Relaxed surfaces of LuPtSn (P-62m)

Miller indices refer to the conventional cell with roughly a = 7.3 Å, c = 3.9 Å. A slab's termination, or an adsorbate's site, needn't be the most stable one. Unless it was free, the lattice is the bulk crystal's, which may come from another functional.

A (11-21) slab (9 Lu, 9 Pt and 9 Sn atoms), relaxed in RPBE with the first 15 atoms held:
27
Lattice="8.5235 0 0 -1.4432 8.4004 0 0 0 22.0934" pbc="T T F"
Pt 7.923 2.812 6.669
Pt 1.429 8.285 6.669
Lu 5.16 1.974 6.842
Sn 6.386 5.115 6.808
Lu 1.071 5.42 6.842
Sn 3.96 7.16 6.808
Lu 7.002 8.307 7.303
Sn 1.992 2.364 7.492
Pt 3.826 4.54 7.77
Pt 6.141 0.544 9.111
Pt -0.504 6.144 9.111
Lu 7.723 3.128 9.377
Lu 1.775 8.142 9.377
Sn 4.552 2.763 9.826
Sn 1.952 4.954 9.826
Lu 5.114 6.068 9.877
Sn 0.125 0.149 10.379
Pt 1.873 2.223 10.364
Pt 6.205 4.02 11.772
Pt 2.911 6.796 11.772
Lu 5.937 0.963 12.061
Lu -0.056 6.014 12.061
Lu 3.32 3.939 12.485
Sn 2.772 0.66 12.787
Sn 0.181 2.844 12.787
Pt 0.014 0.017 13.024
Sn 5.343 6.339 13.199

A (11-21) slab with C added as an adsorbate (1 C, 9 Lu, 9 Pt and 9 Sn atoms), relaxed in RPBE with the first 14 atoms held:
28
Lattice="8.5235 0 0 -1.4432 8.4004 0 0 0 22.0934" pbc="T T F"
Sn 5.334 6.328 6.346
Pt 0.003 0.004 6.527
Sn 2.763 0.63 6.768
Sn 0.153 2.829 6.768
Lu 3.306 3.922 7.077
Lu 5.916 0.954 7.514
Lu -0.061 5.992 7.514
Pt 6.193 3.997 7.799
Pt 2.891 6.781 7.799
Pt 1.879 2.229 9.111
Sn 0.073 0.087 9.171
Lu 5.098 6.048 9.642
Sn 4.552 2.763 9.767
Sn 1.952 4.954 9.767
Lu 7.741 3.176 10.126
Lu 1.794 8.152 10.099
Pt 6.075 0.509 10.371
Pt -0.492 6.142 10.516
Pt 3.902 4.529 11.826
Sn 1.986 2.195 12.048
Lu 6.697 8.377 12.314
Lu 5.114 1.918 12.701
C -0.45 6.627 12.751
Sn 3.778 7.19 12.795
Pt 1.154 8.06 12.779
Pt 7.908 2.774 12.884
Lu 1.223 5.119 12.886
Sn 6.445 5.082 12.924

A (11-21) slab with C added as an adsorbate (1 C, 9 Lu, 9 Pt and 9 Sn atoms), relaxed in RPBE with the first 15 atoms held:
28
Lattice="8.5235 0 0 -1.4432 8.4004 0 0 0 22.0934" pbc="T T F"
Pt 7.923 2.812 6.669
Pt 1.429 8.285 6.669
Lu 5.16 1.974 6.842
Sn 6.386 5.115 6.808
Lu 1.071 5.42 6.842
Sn 3.96 7.16 6.808
Lu 7.002 8.307 7.303
Sn 1.992 2.364 7.492
Pt 3.826 4.54 7.77
Pt 6.141 0.544 9.111
Pt -0.504 6.144 9.111
Lu 7.723 3.128 9.377
Lu 1.775 8.142 9.377
Sn 4.552 2.763 9.826
Sn 1.952 4.954 9.826
Lu 5.141 6.099 9.895
Sn 0.114 0.136 10.382
Pt 1.86 2.207 10.394
Pt 6.097 4.059 11.855
Pt 2.968 6.696 11.856
Lu 5.934 0.984 12.031
Lu -0.035 6.015 12.03
C 4.461 5.293 12.243
Lu 2.999 3.558 12.654
Sn 2.878 0.435 12.815
Sn -0.058 2.91 12.814
Pt 0.088 0.104 13.002
Sn 5.515 6.544 13.799

A (11-21) slab with C added as an adsorbate (1 C, 9 Lu, 9 Pt and 9 Sn atoms), relaxed in RPBE with the first 14 atoms held:
28
Lattice="8.5235 0 0 -1.4432 8.4004 0 0 0 22.0934" pbc="T T F"
Sn 5.334 6.328 6.346
Pt 0.003 0.004 6.527
Sn 2.763 0.63 6.768
Sn 0.153 2.829 6.768
Lu 3.306 3.922 7.077
Lu 5.916 0.954 7.514
Lu -0.061 5.992 7.514
Pt 6.193 3.997 7.799
Pt 2.891 6.781 7.799
Pt 1.879 2.229 9.111
Sn 0.073 0.087 9.171
Lu 5.098 6.048 9.642
Sn 4.552 2.763 9.767
Sn 1.952 4.954 9.767
Lu 7.737 3.068 10.163
Lu 1.714 8.145 10.163
Pt 6.059 0.461 10.379
Pt -0.572 6.05 10.379
Pt 3.881 4.605 11.851
Sn 2.101 2.493 11.961
Lu 6.543 7.763 12.335
Lu 5.17 1.845 12.721
Lu 0.943 5.408 12.721
Sn 6.476 4.715 12.819
Sn 3.55 7.181 12.819
Pt 8.001 2.403 12.937
Pt 1.014 8.293 12.937
C 0.841 0.998 13.328

A (11-21) slab (9 Lu, 9 Pt and 9 Sn atoms), relaxed in RPBE with the first 14 atoms held:
27
Lattice="8.5235 0 0 -1.4432 8.4004 0 0 0 22.0934" pbc="T T F"
Sn 5.334 6.328 6.346
Pt 0.003 0.004 6.527
Sn 2.763 0.63 6.768
Sn 0.153 2.829 6.768
Lu 3.306 3.922 7.077
Lu 5.916 0.954 7.514
Lu -0.061 5.992 7.514
Pt 6.193 3.997 7.799
Pt 2.891 6.781 7.799
Pt 1.879 2.229 9.111
Sn 0.073 0.087 9.171
Lu 5.098 6.048 9.642
Sn 4.552 2.763 9.767
Sn 1.952 4.954 9.767
Lu 7.726 3.132 10.132
Lu 1.777 8.144 10.129
Pt 6.116 0.508 10.451
Pt -0.535 6.114 10.454
Pt 3.809 4.518 11.823
Sn 1.979 2.347 12.076
Lu 6.987 8.295 12.278
Lu 5.151 1.946 12.73
Lu 1.047 5.404 12.731
Sn 6.374 5.089 12.758
Sn 3.932 7.144 12.755
Pt 7.909 2.792 12.865
Pt 1.408 8.265 12.862

A (11-21) slab with CH3 added as an adsorbate (1 C, 3 H, 9 Lu, 9 Pt and 9 Sn atoms), relaxed in RPBE with the first 14 atoms held:
31
Lattice="8.5235 0 0 -1.4432 8.4004 0 0 0 22.0934" pbc="T T F"
Sn 5.334 6.328 6.346
Pt 0.003 0.004 6.527
Sn 2.763 0.63 6.768
Sn 0.153 2.829 6.768
Lu 3.306 3.922 7.077
Lu 5.916 0.954 7.514
Lu -0.061 5.992 7.514
Pt 6.193 3.997 7.799
Pt 2.891 6.781 7.799
Pt 1.879 2.229 9.111
Sn 0.073 0.087 9.171
Lu 5.098 6.048 9.642
Sn 4.552 2.763 9.767
Sn 1.952 4.954 9.767
Lu 7.734 3.105 10.113
Lu 1.781 8.136 10.201
Pt 6.12 0.501 10.43
Pt -0.538 6.088 10.429
Pt 3.769 4.503 11.833
Sn 2.017 2.29 12.077
Lu 6.99 8.287 12.272
Lu 5.153 1.914 12.712
Sn 6.351 5.048 12.676
Sn 3.953 7.174 12.723
Pt 7.932 2.775 12.847
Lu 1.034 5.383 12.77
Pt 1.286 8.241 13.102
C 0.891 6.85 14.818
H -0.081 6.337 14.953
H 1.703 6.129 15.065
H 0.941 7.601 15.619

A (11-21) slab with CH3 added as an adsorbate (1 C, 3 H, 9 Lu, 9 Pt and 9 Sn atoms), relaxed in RPBE with the first 14 atoms held:
31
Lattice="8.5235 0 0 -1.4432 8.4004 0 0 0 22.0934" pbc="T T F"
Sn 5.334 6.328 6.346
Pt 0.003 0.004 6.527
Sn 2.763 0.63 6.768
Sn 0.153 2.829 6.768
Lu 3.306 3.922 7.077
Lu 5.916 0.954 7.514
Lu -0.061 5.992 7.514
Pt 6.193 3.997 7.799
Pt 2.891 6.781 7.799
Pt 1.879 2.229 9.111
Sn 0.073 0.087 9.171
Lu 5.098 6.048 9.642
Sn 4.552 2.763 9.767
Sn 1.952 4.954 9.767
Lu 7.735 3.093 10.113
Lu 1.794 8.151 10.196
Pt 6.145 0.505 10.424
Pt -0.553 6.08 10.432
Pt 3.743 4.507 11.83
Sn 1.999 2.315 12.084
Lu 7.015 8.258 12.325
Lu 5.127 1.875 12.702
Sn 6.315 4.99 12.652
Lu 1.001 5.413 12.75
Sn 3.93 7.168 12.715
Pt 7.924 2.77 12.844
Pt 1.359 8.244 13.029
C 0.079 7.286 14.628
H -1.011 7.485 14.736
H 0.139 6.222 14.954
H 0.559 7.853 15.443

A (11-21) slab with CH3 added as an adsorbate (1 C, 3 H, 9 Lu, 9 Pt and 9 Sn atoms), relaxed in RPBE with the first 15 atoms held:
31
Lattice="8.5235 0 0 -1.4432 8.4004 0 0 0 22.0934" pbc="T T F"
Pt 7.923 2.812 6.669
Pt 1.429 8.285 6.669
Lu 5.16 1.974 6.842
Sn 6.386 5.115 6.808
Lu 1.071 5.42 6.842
Sn 3.96 7.16 6.808
Lu 7.002 8.307 7.303
Sn 1.992 2.364 7.492
Pt 3.826 4.54 7.77
Pt 6.141 0.544 9.111
Pt -0.504 6.144 9.111
Lu 7.723 3.128 9.377
Lu 1.775 8.142 9.377
Sn 4.552 2.763 9.826
Sn 1.952 4.954 9.826
Lu 5.124 6.079 9.897
Pt 1.877 2.227 10.34
Sn 0.112 0.133 10.463
Pt 6.203 3.98 11.782
Pt 2.871 6.788 11.782
Lu 5.98 0.893 12.041
Lu -0.133 6.045 12.041
Lu 3.278 3.889 12.5
Sn 2.762 0.681 12.711
Sn 0.204 2.839 12.71
Sn 5.23 6.205 13.247
Pt 6.997 8.305 13.22
C 0.031 0.045 15.343
H 0.681 0.882 15.628
H 7.554 0.202 15.772
H -1.003 7.514 15.761
